Relaxed structures: Fm-3m Al(110) on Fm-3m Mg2Si(111)

8 cells of Al(110) on 5 of Mg2Si(111), with [001] along [1-21]; the film is strained by −0.7% and −2.7% in the plane and +2.0% along its normal. The learned potential PET-MAD placed the film on the substrate, for up to three pairs of terminations. DFT then relaxed up to 6 Å on each side of the interface, with the rest of the substrate held and the rest of the film rigid, and the same atoms of each slab alone.

The interface (Al72Mg70Si35), relaxed in r2SCAN+rVV10:
177
Lattice="0 7.7426 0 -11.1754 -3.8713 0 0 0 50.4" pbc="T T F"
Mg -6.705 -1.288 6.898
Mg -8.94 2.584 6.898
Mg -4.47 2.584 6.898
Mg 0 2.583 6.898
Mg -2.235 6.455 6.898
Si -8.94 0.001 7.577
Si -4.47 0.001 7.577
Si 0 0.001 7.577
Si -6.705 3.872 7.577
Si -2.235 3.872 7.577
Mg -8.939 -2.58 8.567
Mg -11.174 1.291 8.567
Mg -6.704 1.291 8.567
Mg -2.234 1.291 8.567
Mg -4.469 5.163 8.567
Mg -8.939 0 10.347
Mg -4.469 0 10.347
Mg 0.001 0 10.347
Mg -6.704 3.872 10.347
Mg -2.234 3.872 10.347
Si -8.94 -2.58 11.28
Si -6.705 1.291 11.28
Si -2.235 1.291 11.28
Si -4.47 5.162 11.28
Si 0.001 5.162 11.28
Mg -6.705 -1.29 12.175
Mg -8.94 2.581 12.175
Mg -4.47 2.581 12.175
Mg 0 2.581 12.175
Mg -2.235 6.452 12.175
Mg -8.94 -2.581 14
Mg -6.705 1.29 14
Mg -2.235 1.29 14
Mg -4.47 5.162 14
Mg 0 5.162 14
Si -6.705 -1.29 14.913
Si -8.94 2.581 14.913
Si -4.47 2.581 14.913
Si 0 2.581 14.913
Si -2.235 6.452 14.913
Mg -8.94 0 15.825
Mg -4.47 0 15.825
Mg 0 0 15.825
Mg -6.705 3.871 15.825
Mg -2.235 3.871 15.825
Mg -6.705 -1.29 17.65
Mg -8.94 2.581 17.65
Mg -4.47 2.581 17.65
Mg 0 2.581 17.65
Mg -2.235 6.452 17.65
Si -8.94 0 18.563
Si -4.47 0 18.563
Si 0 0 18.563
Si -6.705 3.871 18.563
Si -2.235 3.871 18.563
Mg -8.94 -2.581 19.475
Mg -6.705 1.29 19.475
Mg -2.235 1.29 19.475
Mg -4.47 5.162 19.475
Mg 0 5.162 19.475
Mg -8.94 0 21.3
Mg -4.47 0 21.3
Mg 0 0 21.3
Mg -6.705 3.871 21.3
Mg -2.235 3.871 21.3
Si -8.94 -2.581 22.213
Si -6.705 1.29 22.213
Si -2.235 1.29 22.213
Si -4.47 5.162 22.213
Si 0 5.162 22.213
Mg -6.705 -1.29 23.125
Mg -8.94 2.581 23.125
Mg -4.47 2.581 23.125
Mg 0 2.581 23.125
Mg -2.235 6.452 23.125
Mg -8.94 -2.581 24.95
Mg -6.705 1.29 24.95
Mg -2.235 1.29 24.95
Mg -4.47 5.162 24.95
Mg 0 5.162 24.95
Si -11.167 -1.292 25.861
Si -6.712 -1.293 25.861
Si -8.94 2.571 25.853
Si -4.474 2.585 25.86
Si -2.23 6.457 25.86
Mg -4.484 -0.005 26.738
Mg -2.222 3.867 26.737
Mg -8.94 0.006 26.793
Mg -11.15 3.873 26.769
Mg -6.731 3.872 26.77
Mg -11.161 -1.26 28.59
Mg -6.724 -1.263 28.593
Mg -8.942 2.603 28.593
Mg -4.48 2.618 28.568
Mg -2.23 6.492 28.567
Si -11.168 -3.84 29.538
Si -4.485 0.003 29.467
Si -6.721 3.902 29.54
Si -2.226 3.875 29.467
Si -8.944 0.05 29.623
Mg -8.946 -2.513 30.393
Mg -2.306 1.304 30.411
Mg -6.606 1.36 30.416
Mg -4.405 5.176 30.41
Mg -0.109 5.23 30.421
Al -4.743 -0.322 32.091
Al -10.38 3.454 32.139
Al -7.521 3.461 32.146
Al -1.996 3.548 32.089
Al -10.305 -0.533 32.237
Al -7.599 -0.535 32.221
Al -1.942 -0.633 32.334
Al -4.774 3.241 32.336
Al -8.957 -2.455 33.547
Al -8.949 1.484 33.519
Al -0.587 1.465 33.536
Al -6.141 5.338 33.532
Al -6.228 1.417 33.555
Al -3.29 1.432 33.552
Al -3.439 5.309 33.559
Al -0.505 5.285 33.552
Al -4.773 -0.493 35.04
Al -1.965 3.377 35.042
Al -10.35 -0.521 35.063
Al -7.56 -0.514 35.065
Al -1.968 -0.526 35.072
Al -4.765 3.344 35.075
Al -10.346 3.373 35.054
Al -7.562 3.369 35.052
Al -8.958 -2.454 36.487
Al -8.955 1.419 36.456
Al -6.161 1.419 36.482
Al -3.376 1.416 36.471
Al -0.57 1.418 36.461
Al -6.171 5.293 36.459
Al -3.365 5.288 36.467
Al -0.577 5.284 36.477
Al -10.353 -0.517 37.934
Al -7.559 -0.517 37.934
Al -4.765 -0.517 37.934
Al -1.971 -0.517 37.934
Al -10.353 3.354 37.934
Al -7.559 3.354 37.934
Al -4.765 3.354 37.934
Al -1.971 3.354 37.934
Al -8.954 -2.454 39.391
Al -8.954 1.417 39.391
Al -6.16 1.417 39.391
Al -3.366 1.417 39.391
Al -0.573 1.417 39.391
Al -6.16 5.288 39.391
Al -3.366 5.288 39.391
Al -0.573 5.288 39.391
Al -10.351 -0.517 40.795
Al -7.557 -0.517 40.795
Al -4.763 -0.517 40.795
Al -1.969 -0.517 40.795
Al -10.351 3.354 40.795
Al -7.557 3.354 40.795
Al -4.763 3.354 40.795
Al -1.969 3.354 40.795
Al -8.953 -2.454 42.266
Al -8.953 1.418 42.266
Al -6.159 1.418 42.266
Al -3.365 1.418 42.266
Al -0.571 1.418 42.266
Al -6.159 5.289 42.266
Al -3.365 5.289 42.266
Al -0.571 5.289 42.266
Al -10.35 -0.517 43.636
Al -7.556 -0.517 43.636
Al -4.762 -0.517 43.636
Al -1.968 -0.517 43.636
Al -10.35 3.355 43.636
Al -7.556 3.355 43.636
Al -4.762 3.355 43.636
Al -1.968 3.355 43.636

The strained slab of Fm-3m Al(110) alone (Al72), relaxed in r2SCAN+rVV10:
72
Lattice="0 7.7426 0 -11.1754 -3.8713 0 0 0 25.6" pbc="T T F"
Al -10.348 -0.505 7.122
Al -7.555 -0.505 7.122
Al -4.761 -0.505 7.122
Al -1.967 -0.506 7.122
Al -10.349 3.365 7.122
Al -7.555 3.365 7.121
Al -4.761 3.366 7.122
Al -1.967 3.366 7.122
Al -8.952 -2.441 8.459
Al -8.952 1.431 8.46
Al -6.158 1.431 8.46
Al -3.364 1.431 8.46
Al -0.57 1.431 8.459
Al -6.158 5.302 8.459
Al -3.364 5.302 8.46
Al -0.57 5.302 8.46
Al -10.349 -0.505 9.942
Al -7.556 -0.505 9.942
Al -4.762 -0.505 9.942
Al -1.968 -0.505 9.942
Al -10.349 3.366 9.942
Al -7.556 3.366 9.942
Al -4.762 3.366 9.942
Al -1.968 3.366 9.942
Al -8.953 -2.441 11.34
Al -8.953 1.431 11.34
Al -6.159 1.431 11.34
Al -3.365 1.431 11.34
Al -0.572 1.431 11.34
Al -6.159 5.302 11.34
Al -3.365 5.302 11.34
Al -0.572 5.302 11.34
Al -10.351 -0.505 12.797
Al -7.558 -0.505 12.797
Al -4.764 -0.505 12.797
Al -1.97 -0.505 12.797
Al -10.351 3.367 12.797
Al -7.558 3.367 12.797
Al -4.764 3.367 12.797
Al -1.97 3.367 12.797
Al -8.953 -2.442 14.254
Al -8.953 1.429 14.254
Al -6.159 1.43 14.254
Al -3.365 1.43 14.254
Al -0.571 1.429 14.254
Al -6.159 5.301 14.254
Al -3.365 5.301 14.254
Al -0.571 5.301 14.254
Al -10.349 -0.504 15.658
Al -7.555 -0.504 15.658
Al -4.761 -0.505 15.658
Al -1.968 -0.504 15.658
Al -10.349 3.367 15.658
Al -7.555 3.367 15.658
Al -4.761 3.367 15.658
Al -1.968 3.367 15.658
Al -8.952 -2.441 17.13
Al -8.952 1.43 17.13
Al -6.158 1.43 17.13
Al -3.364 1.43 17.13
Al -0.57 1.43 17.13
Al -6.158 5.302 17.13
Al -3.364 5.302 17.13
Al -0.57 5.302 17.13
Al -10.348 -0.504 18.499
Al -7.554 -0.504 18.499
Al -4.76 -0.504 18.499
Al -1.966 -0.504 18.499
Al -10.348 3.367 18.499
Al -7.554 3.367 18.499
Al -4.76 3.367 18.499
Al -1.966 3.367 18.499
